Relaxed surfaces of BeSe (F-43m)

Miller indices refer to the conventional cell with roughly a = 5.2 Å. A slab's termination, or an adsorbate's site, needn't be the most stable one. Unless it was free, the lattice is the bulk crystal's, which may come from another functional.

A (110) slab (9 Be and 9 Se atoms), relaxed in r2SCAN+rVV10:
18
Lattice="3.6476 0 0 0 5.1584 0 0 0 28.4902" pbc="T T F"
Se 1.824 1.312 6.85
Be 0 0.303 7.387
Be 1.824 2.523 8.722
Se 0 3.815 8.79
Se 1.824 1.253 10.596
Be 0 5.115 10.624
Be 1.824 2.535 12.422
Se 0 3.823 12.431
Se 1.824 1.246 14.245
Be 0 5.117 14.245
Be 1.824 2.535 16.069
Se 0 3.823 16.059
Se 1.824 1.253 17.894
Be 0 5.115 17.866
Se 0 3.815 19.7
Be 1.824 2.523 19.769
Be 0 0.303 21.103
Se 1.824 1.312 21.641

A (110) slab (12 Be and 12 Se atoms), relaxed in r2SCAN+rVV10 with the first 8 atoms held:
24
Lattice="3.6476 0 0 0 5.1584 0 0 0 33.9616" pbc="T T F"
Be 0 0 14.245
Se 1.824 1.29 14.245
Be 1.824 2.579 16.069
Se 0 3.869 16.069
Be 0 0 17.893
Se 1.824 1.29 17.893
Be 1.824 2.579 19.716
Se 0 3.869 19.716
Se 1.824 1.354 6.849
Be 0 0.345 7.388
Be 1.824 2.564 8.721
Se 0 3.856 8.791
Se 1.824 1.295 10.596
Be 0 5.157 10.624
Be 1.824 2.577 12.422
Se 0 3.865 12.431
Se 1.824 1.286 21.53
Be 0 5.156 21.539
Be 1.824 2.578 23.337
Se 0 3.874 23.365
Se 1.824 1.277 25.17
Be 0 5.143 25.241
Be 1.824 2.924 26.573
Se 0 3.933 27.112
